Relaxed surfaces of SiAsMg4 (Cmmm)

Miller indices refer to the conventional cell with roughly a = 8.3 Å, b = 8.2 Å, c = 4.2 Å. A slab's termination, or an adsorbate's site, needn't be the most stable one. Unless it was free, the lattice is the bulk crystal's, which may come from another functional.

A (110) slab (6 As, 24 Mg and 6 Si atoms), relaxed in r2SCAN with the first 18 atoms held:
36
Lattice="7.2461 0 0 2.4253 6.8282 0 0 0 32.0757" pbc="T T F"
Mg 3.265 2.305 11.909
Mg 8.1 5.719 11.909
As 8.333 3.326 13.079
As 5.923 6.74 13.079
Mg 1.32 0.932 14.248
Mg 6.156 4.346 14.248
Mg 4.981 0.959 14.926
Mg 2.571 4.373 14.926
Si 4.668 3.296 16.038
Si 9.504 6.71 16.038
Mg 6.766 2.219 17.149
Mg 4.356 5.633 17.149
Mg 3.181 2.246 17.827
Mg 8.017 5.66 17.827
As 8.25 3.267 18.997
As 5.839 6.681 18.997
Mg 1.237 0.873 20.167
Mg 6.072 4.287 20.167
As 5.763 6.626 7.945
Mg 1.484 1.451 8.589
Mg 6.699 4.327 8.589
Mg 5.167 1.09 9.034
Mg 2.562 4.367 9.269
Si 4.806 3.422 10.24
Si 2.422 6.798 10.24
Mg 4.924 6.034 10.491
Mg 6.942 2.343 11.143
Mg 4.805 0.835 20.933
Mg 2.003 3.972 21.585
Si 4.504 3.208 21.836
Si 9.367 6.585 21.836
Mg 4.364 5.639 22.807
Mg 6.581 2.088 23.042
Mg 3.018 1.727 23.486
Mg 7.473 5.68 23.486
As 8.41 3.38 24.131

A (110) slab (3 As, 12 Mg and 3 Si atoms), relaxed in r2SCAN with the first 8 atoms held:
18
Lattice="4.1793 0 0 0 5.9195 0 0 0 31.3975" pbc="T T F"
Mg 0 1.616 12.4
Mg 2.09 4.622 13.079
Si 0 5.715 14.19
Mg 2.09 0.888 15.301
Mg 0 3.894 15.98
As 2.09 2.704 17.149
Mg 0 1.514 18.319
Mg 2.09 4.52 18.997
Mg 2.09 4.574 7.675
Si 0 0.007 8.293
Mg 2.09 1.424 8.948
Mg 0 3.99 10.038
As 2.09 2.759 11.321
Si 0 5.575 20.06
Mg 2.09 0.823 21.205
Mg 0 4.268 22.464
As 2.09 2.711 23.028
Mg 0 1.227 23.578

A (111) slab (5 As, 20 Mg and 5 Si atoms), relaxed in r2SCAN with the first 14 atoms held:
30
Lattice="5.9195 0 0 -0.1023 7.2454 0 0 0 30.1075" pbc="T T F"
As 3.011 1.199 11.64
Si 0 4.821 11.64
Mg 1.821 3.359 12.672
Mg 1.092 6.934 12.706
Mg 4.201 1.448 14.021
Mg 4.827 5.119 13.988
As 3.011 3.609 15.054
Si 0 7.232 15.054
Mg 1.195 2.1 16.12
Mg 1.821 5.77 16.086
Mg 4.929 0.284 17.402
Mg 4.201 3.859 17.435
Si 0.102 2.397 18.468
As 3.011 6.02 18.468
Mg 4.745 0.417 7.874
Mg 3.267 3.249 7.949
Si 0.165 2.566 7.994
As 2.943 5.817 8.38
Mg 0.398 5.01 8.989
Mg 1.778 0.808 9.157
Mg 5.123 2.509 10.544
Mg 3.632 5.906 10.909
Mg 2.39 1.312 19.198
Mg 0.899 4.71 19.564
Mg 4.244 6.41 20.951
Mg 5.624 2.208 21.118
As 3.079 1.402 21.727
Si -0.062 4.653 22.114
Mg 2.755 3.969 22.158
Mg 1.277 6.801 22.234

A (130) slab (5 As, 20 Mg and 5 Si atoms), relaxed in r2SCAN with the first 13 atoms held:
30
Lattice="4.1793 0 0 0 13.1445 0 0 0 28.3949" pbc="T T F"
As 2.09 6.503 11.406
Mg 2.09 8.957 12.238
Mg 0 1.754 12.491
Si 0 10.433 12.738
Mg 0 5.967 12.986
Mg 2.09 11.908 13.239
As 2.09 1.218 14.071
Mg 2.09 3.671 14.903
Mg 0 9.613 15.156
Si 0 5.147 15.404
Mg 0 0.682 15.651
Mg 2.09 6.623 15.904
As 2.09 9.077 16.736
Mg 0 0.294 8.441
As 2.09 11.987 8.842
Mg 0 10.623 9.92
Si 0 2.531 10.006
Mg 0 7.678 10.028
Mg 2.09 0.942 10.419
Mg 2.09 4.013 10.56
Mg 2.09 1.173 17.723
Si 0 12.872 18.129
Mg 0 5.017 18.236
Mg 0 8.602 18.267
Mg 2.09 11.233 18.661
As 2.09 3.432 19.189
Mg 0 1.955 19.6
Si 0 7.004 20.295
Mg 2.09 8.679 20.502
Mg 2.09 5.605 20.599
